Relaxed structures from a DFT study of the ligand transfer F* + SiHCl(CH3)2 → Cl* + SiHF(CH3)2, which hands Cl to a top Zn atom (originally bonded to 4 F and 1 O) on fluorinated wurtzite ZnO(10-10), with 11.9 F per nm²

They can include metastable forms and reference structures, such as a clean host or a free molecule. Learned potentials proposed many of the starting structures, and made any amorphous part.

A slab (C2ClF32H7O48SiZn64), relaxed in r2SCAN+rVV10 with the first 72 atoms held:
155
Lattice="12.232 0 0 -5.4269 10.9622 0 0 0 30" pbc="T T F"
F 7.604 2.604 6
F 3.189 5.344 6
F -1.225 8.085 6
F 6.592 10.825 6
F 5.708 0.108 6.566
F 1.293 2.848 6.566
F 9.11 5.589 6.566
F 4.696 8.329 6.566
Zn 0.763 1.065 7.164
Zn 8.58 3.806 7.164
Zn 4.166 6.546 7.164
Zn -0.249 9.287 7.164
Zn 6.806 1.475 7.353
Zn 2.391 4.216 7.353
Zn -2.023 6.957 7.353
Zn 5.794 9.697 7.353
O 2.419 0.333 7.753
O 10.237 3.073 7.753
O 5.822 5.814 7.753
O 1.407 8.554 7.753
F 8.484 0.379 7.923
F 4.069 3.119 7.923
F -0.345 5.86 7.923
F 7.472 8.6 7.923
O 11.643 0.29 8.563
Zn 10.093 1.431 8.645
O 7.228 3.031 8.563
Zn 5.678 4.171 8.645
O 2.813 5.771 8.563
Zn 1.264 6.912 8.645
O -1.601 8.512 8.563
Zn -3.151 9.652 8.645
Zn 3.641 1.34 8.679
Zn -0.774 4.081 8.679
Zn 7.043 6.822 8.679
Zn 2.629 9.562 8.679
F 5.519 0.695 8.988
F 1.105 3.436 8.988
F 8.922 6.176 8.988
F 4.507 8.917 8.988
Zn 12.2 0.006 10.413
Zn 7.785 2.747 10.413
Zn 3.371 5.487 10.413
Zn -1.044 8.228 10.413
O 9.46 1.704 10.505
O 5.045 4.444 10.505
O 0.63 7.185 10.505
O -3.784 9.925 10.505
O 3.331 1.725 10.573
O -1.083 4.466 10.573
O 6.734 7.206 10.573
O 2.319 9.947 10.573
Zn 6.114 0.017 10.766
Zn 1.699 2.757 10.766
Zn -2.716 5.498 10.766
Zn 5.102 8.238 10.766
Zn 9.171 0.023 11.44
Zn 10.832 2.724 11.447
Zn 4.756 2.763 11.44
Zn 0.342 5.504 11.44
Zn 6.417 5.465 11.447
Zn -4.073 8.244 11.44
Zn 2.002 8.205 11.447
Zn -2.412 10.946 11.447
O 0.27 1.677 11.48
O 6.446 1.766 11.519
O 8.087 4.417 11.48
O 2.031 4.507 11.519
O -2.384 7.247 11.519
O 3.673 7.158 11.48
O -0.742 9.898 11.48
O 5.433 9.988 11.519
O 2.488 0.298 13.347
O 8.659 0.388 13.309
Zn 0.798 1.317 13.344
O 10.296 3.032 13.341
O 4.258 3.132 13.318
Zn 8.608 4.065 13.349
O 5.887 5.772 13.349
O -0.156 5.874 13.298
Zn 4.207 6.808 13.347
O 1.467 8.516 13.341
O 7.647 8.609 13.309
Zn -0.214 9.554 13.347
Zn 6.978 1.408 13.378
Zn 2.581 4.152 13.374
Zn -1.835 6.887 13.367
Zn 5.972 9.631 13.379
Zn -0.484 4.11 14.018
Zn 3.906 1.391 14.082
Zn 7.324 6.854 14.054
Zn 2.899 9.598 14.052
O 5.542 0.342 14.218
O 1.145 3.071 14.195
O 8.961 5.822 14.196
O 4.538 8.563 14.218
O 11.681 0.332 14.346
O 7.253 3.075 14.334
O 2.862 5.814 14.34
O -1.578 8.559 14.319
Zn 9.999 1.363 14.417
Zn 5.578 4.113 14.45
Zn 1.179 6.839 14.416
Zn -3.253 9.592 14.416
F -1.038 4.827 15.778
F 6.718 7.519 15.841
F 2.302 10.24 15.84
F 3.313 2.084 15.864
Zn 1.424 2.719 16.099
Zn 9.322 5.432 16.082
Zn 4.832 8.185 16.112
Zn 0.42 10.928 16.113
Zn 0.084 0.076 16.207
Zn 7.893 2.783 16.185
Zn 3.469 5.543 16.21
Zn -0.935 8.263 16.154
O 9.439 1.637 16.265
O 5.034 4.418 16.313
O 0.618 7.143 16.255
O -3.803 9.877 16.272
F 1.778 4.538 16.794
F 6.27 1.741 16.858
F -2.549 7.218 16.87
F 5.284 9.952 16.897
O 8.098 4.446 17.016
O 0.21 1.739 17.069
O 3.614 7.202 17.078
O -0.746 9.882 17.07
Zn 9.036 0.095 17.474
Zn 0.167 5.599 17.501
Zn 8.008 8.302 17.456
Zn 4.62 2.863 17.55
Zn 6.454 5.178 17.606
Zn 1.941 7.965 17.597
Zn -2.415 10.587 17.648
Zn 10.777 2.458 17.654
F -1.088 4.301 18.183
F 3.634 1.347 18.274
F 6.915 6.947 18.277
F 2.515 9.706 18.279
H 3.299 3.839 18.615
F 9.841 1.229 18.826
F 5.782 3.822 18.827
F 0.983 6.77 18.809
F -3.398 9.398 18.824
H 3.189 6.501 19.91
Si 3.147 4.048 20.111
Cl 1.097 3.885 20.311
H 4.783 5.848 20.348
C 3.708 5.76 20.518
H 3.535 1.732 20.833
H 5.018 2.702 20.935
C 3.94 2.707 21.099
H 3.507 5.981 21.568
H 3.748 2.885 22.159

A slab (C2ClF32H7O48SiZn64), relaxed in r2SCAN+rVV10 with the first 72 atoms held:
155
Lattice="12.232 0 0 -5.4269 10.9622 0 0 0 30" pbc="T T F"
F 7.604 2.604 6
F 3.189 5.344 6
F -1.225 8.085 6
F 6.592 10.825 6
F 5.708 0.108 6.566
F 1.293 2.848 6.566
F 9.11 5.589 6.566
F 4.696 8.329 6.566
Zn 0.763 1.065 7.164
Zn 8.58 3.806 7.164
Zn 4.166 6.546 7.164
Zn -0.249 9.287 7.164
Zn 6.806 1.475 7.353
Zn 2.391 4.216 7.353
Zn -2.023 6.957 7.353
Zn 5.794 9.697 7.353
O 2.419 0.333 7.753
O 10.237 3.073 7.753
O 5.822 5.814 7.753
O 1.407 8.554 7.753
F 8.484 0.379 7.923
F 4.069 3.119 7.923
F -0.345 5.86 7.923
F 7.472 8.6 7.923
O 11.643 0.29 8.563
Zn 10.093 1.431 8.645
O 7.228 3.031 8.563
Zn 5.678 4.171 8.645
O 2.813 5.771 8.563
Zn 1.264 6.912 8.645
O -1.601 8.512 8.563
Zn -3.151 9.652 8.645
Zn 3.641 1.34 8.679
Zn -0.774 4.081 8.679
Zn 7.043 6.822 8.679
Zn 2.629 9.562 8.679
F 5.519 0.695 8.988
F 1.105 3.436 8.988
F 8.922 6.176 8.988
F 4.507 8.917 8.988
Zn 12.2 0.006 10.413
Zn 7.785 2.747 10.413
Zn 3.371 5.487 10.413
Zn -1.044 8.228 10.413
O 9.46 1.704 10.505
O 5.045 4.444 10.505
O 0.63 7.185 10.505
O -3.784 9.925 10.505
O 3.331 1.725 10.573
O -1.083 4.466 10.573
O 6.734 7.206 10.573
O 2.319 9.947 10.573
Zn 6.114 0.017 10.766
Zn 1.699 2.757 10.766
Zn -2.716 5.498 10.766
Zn 5.102 8.238 10.766
Zn 9.171 0.023 11.44
Zn 10.832 2.724 11.447
Zn 4.756 2.763 11.44
Zn 0.342 5.504 11.44
Zn 6.417 5.465 11.447
Zn -4.073 8.244 11.44
Zn 2.002 8.205 11.447
Zn -2.412 10.946 11.447
O 0.27 1.677 11.48
O 6.446 1.766 11.519
O 8.087 4.417 11.48
O 2.031 4.507 11.519
O -2.384 7.247 11.519
O 3.673 7.158 11.48
O -0.742 9.898 11.48
O 5.433 9.988 11.519
O 2.486 0.289 13.336
O 8.659 0.384 13.311
Zn 0.805 1.321 13.336
O 10.304 3.041 13.341
O 4.246 3.133 13.31
Zn 8.613 4.061 13.343
O 5.879 5.776 13.343
O -0.149 5.873 13.323
O 7.657 8.605 13.305
Zn -0.202 9.542 13.343
Zn 6.987 1.412 13.374
Zn 2.568 4.163 13.378
Zn 4.189 6.809 13.351
Zn -1.831 6.889 13.376
O 1.475 8.502 13.358
Zn 5.982 9.625 13.367
Zn 3.918 1.375 14.037
Zn 7.325 6.85 14.041
Zn -0.498 4.124 14.064
Zn 2.894 9.601 14.071
O 5.555 0.339 14.202
O 1.136 3.072 14.195
O 8.96 5.811 14.193
O 4.539 8.57 14.197
O 11.668 0.339 14.31
O 7.266 3.071 14.344
O 2.838 5.823 14.345
O -1.537 8.547 14.345
Zn 9.996 1.373 14.403
Zn 5.586 4.108 14.421
Zn -3.218 9.571 14.4
Zn 1.157 6.854 14.483
F 3.327 1.983 15.838
F 6.735 7.513 15.824
F -1.09 4.787 15.852
F 2.285 10.254 15.866
Zn 0.077 0.056 16.145
Zn 1.442 2.676 16.078
Zn 9.257 5.435 16.09
Zn 4.862 8.187 16.08
Zn 0.405 10.934 16.099
Zn 7.907 2.792 16.199
Zn 3.475 5.526 16.202
Zn -0.936 8.288 16.231
O -3.808 9.881 16.224
O 9.466 1.654 16.263
O 5.029 4.381 16.272
O 0.608 7.143 16.36
F -2.628 7.264 16.75
F 1.868 4.443 16.798
F 6.293 1.73 16.897
F 5.313 9.948 16.866
O 3.675 7.185 17.039
O -0.847 9.978 17.046
O 0.275 1.669 17.076
O 8.051 4.449 17.062
Zn 9.087 0.102 17.451
Zn 4.619 2.838 17.475
Zn 0.224 5.558 17.547
Zn 7.996 8.337 17.451
Zn 10.846 2.404 17.65
Zn 6.391 5.181 17.646
Zn -2.517 10.733 17.575
Zn 2.039 7.885 17.715
F 3.514 1.498 18.286
F -0.848 4.149 18.283
F 6.931 6.956 18.263
F 2.726 9.657 18.307
F 9.87 1.226 18.831
F 5.453 3.955 18.826
F 1.519 6.303 18.777
F -3.512 9.552 18.784
H 0.652 8.75 18.873
Cl -1.416 6.971 19.555
Si -0.042 8.429 20.162
H -1.831 10.142 20.159
H -0.282 10.795 20.73
C -0.946 9.928 20.756
H 1.563 6.815 21.105
C 1.118 7.753 21.429
H 1.917 8.479 21.602
H -1.271 9.781 21.788
H 0.594 7.597 22.374

A slab (C2ClF32H7O48SiZn64), relaxed in r2SCAN+rVV10 with the first 72 atoms held:
155
Lattice="12.232 0 0 -5.4269 10.9622 0 0 0 30" pbc="T T F"
F 7.604 2.604 6
F 3.189 5.344 6
F -1.225 8.085 6
F 6.592 10.825 6
F 5.708 0.108 6.566
F 1.293 2.848 6.566
F 9.11 5.589 6.566
F 4.696 8.329 6.566
Zn 0.763 1.065 7.164
Zn 8.58 3.806 7.164
Zn 4.166 6.546 7.164
Zn -0.249 9.287 7.164
Zn 6.806 1.475 7.353
Zn 2.391 4.216 7.353
Zn -2.023 6.957 7.353
Zn 5.794 9.697 7.353
O 2.419 0.333 7.753
O 10.237 3.073 7.753
O 5.822 5.814 7.753
O 1.407 8.554 7.753
F 8.484 0.379 7.923
F 4.069 3.119 7.923
F -0.345 5.86 7.923
F 7.472 8.6 7.923
O 11.643 0.29 8.563
Zn 10.093 1.431 8.645
O 7.228 3.031 8.563
Zn 5.678 4.171 8.645
O 2.813 5.771 8.563
Zn 1.264 6.912 8.645
O -1.601 8.512 8.563
Zn -3.151 9.652 8.645
Zn 3.641 1.34 8.679
Zn -0.774 4.081 8.679
Zn 7.043 6.822 8.679
Zn 2.629 9.562 8.679
F 5.519 0.695 8.988
F 1.105 3.436 8.988
F 8.922 6.176 8.988
F 4.507 8.917 8.988
Zn 12.2 0.006 10.413
Zn 7.785 2.747 10.413
Zn 3.371 5.487 10.413
Zn -1.044 8.228 10.413
O 9.46 1.704 10.505
O 5.045 4.444 10.505
O 0.63 7.185 10.505
O -3.784 9.925 10.505
O 3.331 1.725 10.573
O -1.083 4.466 10.573
O 6.734 7.206 10.573
O 2.319 9.947 10.573
Zn 6.114 0.017 10.766
Zn 1.699 2.757 10.766
Zn -2.716 5.498 10.766
Zn 5.102 8.238 10.766
Zn 9.171 0.023 11.44
Zn 10.832 2.724 11.447
Zn 4.756 2.763 11.44
Zn 0.342 5.504 11.44
Zn 6.417 5.465 11.447
Zn -4.073 8.244 11.44
Zn 2.002 8.205 11.447
Zn -2.412 10.946 11.447
O 0.27 1.677 11.48
O 6.446 1.766 11.519
O 8.087 4.417 11.48
O 2.031 4.507 11.519
O -2.384 7.247 11.519
O 3.673 7.158 11.48
O -0.742 9.898 11.48
O 5.433 9.988 11.519
O 2.481 0.297 13.341
O 8.66 0.388 13.308
Zn 0.801 1.338 13.349
O 10.31 3.032 13.346
O 4.245 3.131 13.31
Zn 8.614 4.041 13.333
O 5.881 5.773 13.342
O -0.156 5.869 13.321
Zn 4.192 6.8 13.347
O 7.664 8.607 13.309
Zn -0.195 9.553 13.34
Zn 6.983 1.409 13.376
Zn 2.563 4.154 13.38
Zn -1.836 6.892 13.375
O 1.477 8.503 13.353
Zn 5.989 9.627 13.364
Zn 7.33 6.849 14.038
Zn 2.907 9.597 14.046
Zn 3.909 1.381 14.058
Zn -0.51 4.13 14.087
O 5.551 0.345 14.212
O 1.13 3.086 14.226
O 8.956 5.795 14.162
O 4.546 8.563 14.187
O 11.669 0.336 14.315
O 7.267 3.067 14.347
O 2.84 5.817 14.346
O -1.536 8.56 14.321
Zn 9.995 1.367 14.414
Zn 5.588 4.105 14.418
Zn -3.219 9.577 14.413
Zn 1.157 6.846 14.464
F 3.32 2.032 15.85
F 6.735 7.51 15.819
F 2.307 10.253 15.838
F -1.107 4.801 15.872
Zn 1.431 2.731 16.127
Zn 9.233 5.417 16.059
Zn 4.873 8.177 16.067
Zn 0.419 10.919 16.103
Zn 0.077 0.049 16.15
Zn 7.907 2.792 16.202
Zn 3.484 5.516 16.195
Zn -0.94 8.272 16.202
O -3.799 9.889 16.248
O 9.457 1.645 16.273
O 5.041 4.381 16.271
O 0.615 7.139 16.335
F -2.702 7.301 16.552
F 6.302 1.719 16.898
F 1.867 4.494 16.886
F 5.276 9.949 16.864
O 3.7 7.172 17.048
O 0.28 1.659 17.074
O 8.055 4.446 17.075
O -0.811 9.94 17.052
Zn 9.036 0.075 17.452
Zn 4.632 2.83 17.473
Zn 8.018 8.334 17.463
Zn 6.393 5.184 17.65
Zn 0.193 5.623 17.627
Zn 2.045 7.898 17.62
Zn -2.476 10.699 17.596
Zn 10.844 2.368 17.657
F 3.551 1.468 18.288
F -0.739 4.077 18.29
F 6.938 6.962 18.266
F 2.519 9.679 18.271
F 9.872 1.16 18.822
F 5.449 3.957 18.826
F -3.448 9.513 18.817
F 1.318 6.616 18.874
Cl -1.72 6.811 19.154
H 0.476 9.375 19.592
H -1.039 10.169 20.051
C -0.272 9.465 20.379
Si -1.019 7.848 20.873
H 0.222 9.896 21.255
H -3.278 8.636 21.38
H -0.029 6.925 21.466
C -2.532 8.049 21.918
H -2.97 7.086 22.184
H -2.279 8.576 22.842
